Relaxed structures: MgZr2Ir3

In MgZr2Ir3, one Ir atom in 12 (next to 6 Ir, 4 Mg and 4 Zr) was replaced by Ni, Ru or Pt. All runs used one cell of 24 atoms, in which the atoms and the lattice relaxed.

MgZr2Ir3 (P4/mmm), relaxed in PBEsol:
{"group": "P4/mmm", "cell": {"a": 3.302, "c": 9.189}, "sites": [["Ir", "1d", 0.5, 0.5, 0.5], ["Ir", "2h", 0.5, 0.5, 0.1669], ["Mg", "1a", 0, 0, 0], ["Zr", "2g", 0, 0, 0.3227]]}

MgZr2Ir3 (P4/mmm), relaxed in r2SCAN+rVV10:
{"group": "P4/mmm", "cell": {"a": 3.311, "c": 9.225}, "sites": [["Ir", "1d", 0.5, 0.5, 0.5], ["Ir", "2h", 0.5, 0.5, 0.166], ["Mg", "1a", 0, 0, 0], ["Zr", "2g", 0, 0, 0.3221]]}

MgZr2Ir3 (P4/mmm), relaxed in HSE06:
{"group": "P4/mmm", "cell": {"a": 3.311, "c": 9.233}, "sites": [["Ir", "1d", 0.5, 0.5, 0.5], ["Ir", "2h", 0.5, 0.5, 0.168], ["Mg", "1a", 0, 0, 0], ["Zr", "2g", 0, 0, 0.3221]]}

MgZr2Ir3 (P4/mmm), relaxed in HSEsol:
{"group": "P4/mmm", "cell": {"a": 3.29, "c": 9.165}, "sites": [["Ir", "1d", 0.5, 0.5, 0.5], ["Ir", "2h", 0.5, 0.5, 0.1677], ["Mg", "1a", 0, 0, 0], ["Zr", "2g", 0, 0, 0.3221]]}

Ni substituting for Ir (next to 6 Ir, 4 Mg and 4 Zr) in MgZr2Ir3 (P4/mmm), 1 in 12, relaxed in r2SCAN:
{"group": "I4mm", "cell": {"a": 6.629, "c": 18.504}, "sites": [["Ir", "2a", 0, 0, 0.1651], ["Ir", "2a", 0, 0, 0.4957], ["Ir", "2a", 0, 0, 0.6668], ["Ir", "2a", 0, 0, 0.8317], ["Ir", "2a", 0, 0, 0.9973], ["Ir", "4b", 0, 0.5, 0.0021], ["Ir", "4b", 0, 0.5, 0.168], ["Ir", "4b", 0, 0.5, 0.3345], ["Mg", "8c", 0.247, 0.247, 0.2506], ["Ni", "2a", 0, 0, 0.3326], ["Zr", "8c", 0.2497, 0.2497, 0.589], ["Zr", "8c", 0.25, 0.25, 0.4109]]}

Ni substituting for Ir (next to 6 Ir, 4 Mg and 4 Zr) in MgZr2Ir3 (P4/mmm), 1 in 12, relaxed in PBEsol:
{"group": "I4mm", "cell": {"a": 6.593, "c": 18.362}, "sites": [["Ir", "2a", 0, 0, 0.1646], ["Ir", "2a", 0, 0, 0.496], ["Ir", "2a", 0, 0, 0.667], ["Ir", "2a", 0, 0, 0.8317], ["Ir", "2a", 0, 0, 0.9973], ["Ir", "4b", 0, 0.5, 0.0019], ["Ir", "4b", 0, 0.5, 0.1679], ["Ir", "4b", 0, 0.5, 0.3345], ["Mg", "8c", 0.2464, 0.2464, 0.2506], ["Ni", "2a", 0, 0, 0.3334], ["Zr", "8c", 0.2495, 0.2495, 0.5886], ["Zr", "8c", 0.25, 0.25, 0.4111]]}

Ni substituting for Ir (next to 6 Ir, 4 Mg and 4 Zr) in MgZr2Ir3 (P4/mmm), 1 in 12, relaxed in r2SCAN+rVV10:
{"group": "I4mm", "cell": {"a": 6.61, "c": 18.435}, "sites": [["Ir", "2a", 0, 0, 0.1654], ["Ir", "2a", 0, 0, 0.4958], ["Ir", "2a", 0, 0, 0.6672], ["Ir", "2a", 0, 0, 0.8314], ["Ir", "2a", 0, 0, 0.9974], ["Ir", "4b", 0, 0.5, 0.002], ["Ir", "4b", 0, 0.5, 0.1683], ["Ir", "4b", 0, 0.5, 0.3341], ["Mg", "8c", 0.2468, 0.2468, 0.2506], ["Ni", "2a", 0, 0, 0.3322], ["Zr", "8c", 0.2497, 0.2497, 0.589], ["Zr", "8c", 0.2499, 0.2499, 0.4108]]}

Ni substituting for Ir (next to 6 Ir, 4 Mg and 4 Zr) in MgZr2Ir3 (P4/mmm), 1 in 12, relaxed in HSE06:
{"group": "I4mm", "cell": {"a": 6.614, "c": 18.436}, "sites": [["Ir", "2a", 0, 0, 0.1642], ["Ir", "2a", 0, 0, 0.4961], ["Ir", "2a", 0, 0, 0.666], ["Ir", "2a", 0, 0, 0.8328], ["Ir", "2a", 0, 0, 0.9979], ["Ir", "4b", 0, 0.5, 0.0019], ["Ir", "4b", 0, 0.5, 0.1673], ["Ir", "4b", 0, 0.5, 0.3354], ["Mg", "8c", 0.2475, 0.2475, 0.2506], ["Ni", "2a", 0, 0, 0.3317], ["Zr", "8c", 0.2497, 0.2497, 0.5891], ["Zr", "8c", 0.2498, 0.2498, 0.4109]]}

Ni substituting for Ir (next to 6 Ir, 4 Mg and 4 Zr) in MgZr2Ir3 (P4/mmm), 1 in 12, relaxed in HSEsol:
{"group": "I4mm", "cell": {"a": 6.571, "c": 18.297}, "sites": [["Ir", "2a", 0, 0, 0.1643], ["Ir", "2a", 0, 0, 0.496], ["Ir", "2a", 0, 0, 0.6663], ["Ir", "2a", 0, 0, 0.8325], ["Ir", "2a", 0, 0, 0.9978], ["Ir", "4b", 0, 0.5, 0.0019], ["Ir", "4b", 0, 0.5, 0.1675], ["Ir", "4b", 0, 0.5, 0.3351], ["Mg", "8c", 0.247, 0.247, 0.2506], ["Ni", "2a", 0, 0, 0.3323], ["Zr", "8c", 0.2496, 0.2496, 0.589], ["Zr", "8c", 0.2498, 0.2498, 0.4108]]}

Ru substituting for Ir (next to 6 Ir, 4 Mg and 4 Zr) in MgZr2Ir3 (P4/mmm), 1 in 12, relaxed in r2SCAN:
{"group": "I4mm", "cell": {"a": 6.615, "c": 18.622}, "sites": [["Ir", "2a", 0, 0, 0.1659], ["Ir", "2a", 0, 0, 0.5006], ["Ir", "2a", 0, 0, 0.6669], ["Ir", "2a", 0, 0, 0.834], ["Ir", "2a", 0, 0, 0.9997], ["Ir", "4b", 0, 0.5, 0], ["Ir", "4b", 0, 0.5, 0.1666], ["Ir", "4b", 0, 0.5, 0.3326], ["Mg", "8c", 0.2499, 0.2499, 0.7499], ["Ru", "2a", 0, 0, 0.3336], ["Zr", "8c", 0.2496, 0.2496, 0.4113], ["Zr", "8c", 0.2499, 0.2499, 0.089]]}

Ru substituting for Ir (next to 6 Ir, 4 Mg and 4 Zr) in MgZr2Ir3 (P4/mmm), 1 in 12, relaxed in PBEsol:
{"group": "I4mm", "cell": {"a": 6.578, "c": 18.482}, "sites": [["Ir", "2a", 0, 0, 0.1659], ["Ir", "2a", 0, 0, 0.5007], ["Ir", "2a", 0, 0, 0.6668], ["Ir", "2a", 0, 0, 0.8341], ["Ir", "2a", 0, 0, 0.9997], ["Ir", "4b", 0, 0.5, 0.1665], ["Ir", "4b", 0, 0.5, 0.3327], ["Ir", "4b", 0, 0.5, 0.5], ["Mg", "8c", 0.2499, 0.2499, 0.25], ["Ru", "2a", 0, 0, 0.3343], ["Zr", "8c", 0.2494, 0.2494, 0.4115], ["Zr", "8c", 0.2499, 0.2499, 0.0886]]}

Ru substituting for Ir (next to 6 Ir, 4 Mg and 4 Zr) in MgZr2Ir3 (P4/mmm), 1 in 12, relaxed in r2SCAN+rVV10:
{"group": "I4mm", "cell": {"a": 6.595, "c": 18.555}, "sites": [["Ir", "2a", 0, 0, 0.1663], ["Ir", "2a", 0, 0, 0.5006], ["Ir", "2a", 0, 0, 0.6673], ["Ir", "2a", 0, 0, 0.8337], ["Ir", "2a", 0, 0, 0.9997], ["Ir", "4b", 0, 0.5, 0], ["Ir", "4b", 0, 0.5, 0.1669], ["Ir", "4b", 0, 0.5, 0.3323], ["Mg", "8c", 0.2499, 0.2499, 0.7499], ["Ru", "2a", 0, 0, 0.3333], ["Zr", "8c", 0.2496, 0.2496, 0.4113], ["Zr", "8c", 0.2499, 0.2499, 0.089]]}

Ru substituting for Ir (next to 6 Ir, 4 Mg and 4 Zr) in MgZr2Ir3 (P4/mmm), 1 in 12, relaxed in HSE06:
{"group": "I4mm", "cell": {"a": 6.593, "c": 18.575}, "sites": [["Ir", "2a", 0, 0, 0.1647], ["Ir", "2a", 0, 0, 0.5006], ["Ir", "2a", 0, 0, 0.6664], ["Ir", "2a", 0, 0, 0.8347], ["Ir", "2a", 0, 0, 0.9996], ["Ir", "4b", 0, 0.5, 0.0001], ["Ir", "4b", 0, 0.5, 0.1659], ["Ir", "4b", 0, 0.5, 0.3335], ["Mg", "8c", 0.2496, 0.2496, 0.25], ["Ru", "2a", 0, 0, 0.3337], ["Zr", "8c", 0.2498, 0.2498, 0.4113], ["Zr", "8c", 0.25, 0.25, 0.089]]}

Ru substituting for Ir (next to 6 Ir, 4 Mg and 4 Zr) in MgZr2Ir3 (P4/mmm), 1 in 12, relaxed in HSEsol:
{"group": "I4mm", "cell": {"a": 6.551, "c": 18.437}, "sites": [["Ir", "2a", 0, 0, 0.1649], ["Ir", "2a", 0, 0, 0.5007], ["Ir", "2a", 0, 0, 0.6666], ["Ir", "2a", 0, 0, 0.8346], ["Ir", "2a", 0, 0, 0.9996], ["Ir", "4b", 0, 0.5, 0.0001], ["Ir", "4b", 0, 0.5, 0.166], ["Ir", "4b", 0, 0.5, 0.3333], ["Mg", "8c", 0.2495, 0.2495, 0.25], ["Ru", "2a", 0, 0, 0.3338], ["Zr", "8c", 0.2497, 0.2497, 0.4113], ["Zr", "8c", 0.25, 0.25, 0.5889]]}

Pt substituting for Ir (next to 6 Ir, 4 Mg and 4 Zr) in MgZr2Ir3 (P4/mmm), 1 in 12, relaxed in r2SCAN:
{"group": "I4mm", "cell": {"a": 6.656, "c": 18.508}, "sites": [["Ir", "2a", 0, 0, 0.1656], ["Ir", "2a", 0, 0, 0.4973], ["Ir", "2a", 0, 0, 0.6659], ["Ir", "2a", 0, 0, 0.8335], ["Ir", "2a", 0, 0, 0.9984], ["Ir", "4b", 0, 0.5, 0.002], ["Ir", "4b", 0, 0.5, 0.1676], ["Ir", "4b", 0, 0.5, 0.3353], ["Mg", "8c", 0.2473, 0.2473, 0.7499], ["Pt", "2a", 0, 0, 0.3263], ["Zr", "8c", 0.2487, 0.2487, 0.9118], ["Zr", "8c", 0.2499, 0.2499, 0.0891]]}

Pt substituting for Ir (next to 6 Ir, 4 Mg and 4 Zr) in MgZr2Ir3 (P4/mmm), 1 in 12, relaxed in PBEsol:
{"group": "I4mm", "cell": {"a": 6.62, "c": 18.365}, "sites": [["Ir", "2a", 0, 0, 0.1654], ["Ir", "2a", 0, 0, 0.4975], ["Ir", "2a", 0, 0, 0.6658], ["Ir", "2a", 0, 0, 0.8336], ["Ir", "2a", 0, 0, 0.9987], ["Ir", "4b", 0, 0.5, 0.0018], ["Ir", "4b", 0, 0.5, 0.1674], ["Ir", "4b", 0, 0.5, 0.3351], ["Mg", "8c", 0.2475, 0.2475, 0.7499], ["Pt", "2a", 0, 0, 0.3271], ["Zr", "8c", 0.2486, 0.2486, 0.9122], ["Zr", "8c", 0.2499, 0.2499, 0.0888]]}

Pt substituting for Ir (next to 6 Ir, 4 Mg and 4 Zr) in MgZr2Ir3 (P4/mmm), 1 in 12, relaxed in r2SCAN+rVV10:
{"group": "I4mm", "cell": {"a": 6.637, "c": 18.439}, "sites": [["Ir", "2a", 0, 0, 0.1658], ["Ir", "2a", 0, 0, 0.4973], ["Ir", "2a", 0, 0, 0.6661], ["Ir", "2a", 0, 0, 0.8332], ["Ir", "2a", 0, 0, 0.9985], ["Ir", "4b", 0, 0.5, 0.002], ["Ir", "4b", 0, 0.5, 0.1679], ["Ir", "4b", 0, 0.5, 0.3349], ["Mg", "8c", 0.2473, 0.2473, 0.7499], ["Pt", "2a", 0, 0, 0.3263], ["Zr", "8c", 0.2487, 0.2487, 0.9118], ["Zr", "8c", 0.2499, 0.2499, 0.0891]]}

Pt substituting for Ir (next to 6 Ir, 4 Mg and 4 Zr) in MgZr2Ir3 (P4/mmm), 1 in 12, relaxed in HSE06:
{"group": "I4mm", "cell": {"a": 6.639, "c": 18.454}, "sites": [["Ir", "2a", 0, 0, 0.1651], ["Ir", "2a", 0, 0, 0.4975], ["Ir", "2a", 0, 0, 0.6651], ["Ir", "2a", 0, 0, 0.8342], ["Ir", "2a", 0, 0, 0.9989], ["Ir", "4b", 0, 0.5, 0.0016], ["Ir", "4b", 0, 0.5, 0.1666], ["Ir", "4b", 0, 0.5, 0.336], ["Mg", "8c", 0.2472, 0.2472, 0.7499], ["Pt", "2a", 0, 0, 0.3273], ["Zr", "8c", 0.2486, 0.2486, 0.9118], ["Zr", "8c", 0.2498, 0.2498, 0.0892]]}

Pt substituting for Ir (next to 6 Ir, 4 Mg and 4 Zr) in MgZr2Ir3 (P4/mmm), 1 in 12, relaxed in HSEsol:
{"group": "I4mm", "cell": {"a": 6.596, "c": 18.316}, "sites": [["Ir", "2a", 0, 0, 0.1652], ["Ir", "2a", 0, 0, 0.4975], ["Ir", "2a", 0, 0, 0.6653], ["Ir", "2a", 0, 0, 0.834], ["Ir", "2a", 0, 0, 0.9989], ["Ir", "4b", 0, 0.5, 0.0017], ["Ir", "4b", 0, 0.5, 0.1668], ["Ir", "4b", 0, 0.5, 0.3358], ["Mg", "8c", 0.2474, 0.2474, 0.7499], ["Pt", "2a", 0, 0, 0.3273], ["Zr", "8c", 0.2487, 0.2487, 0.9118], ["Zr", "8c", 0.2499, 0.2499, 0.0891]]}
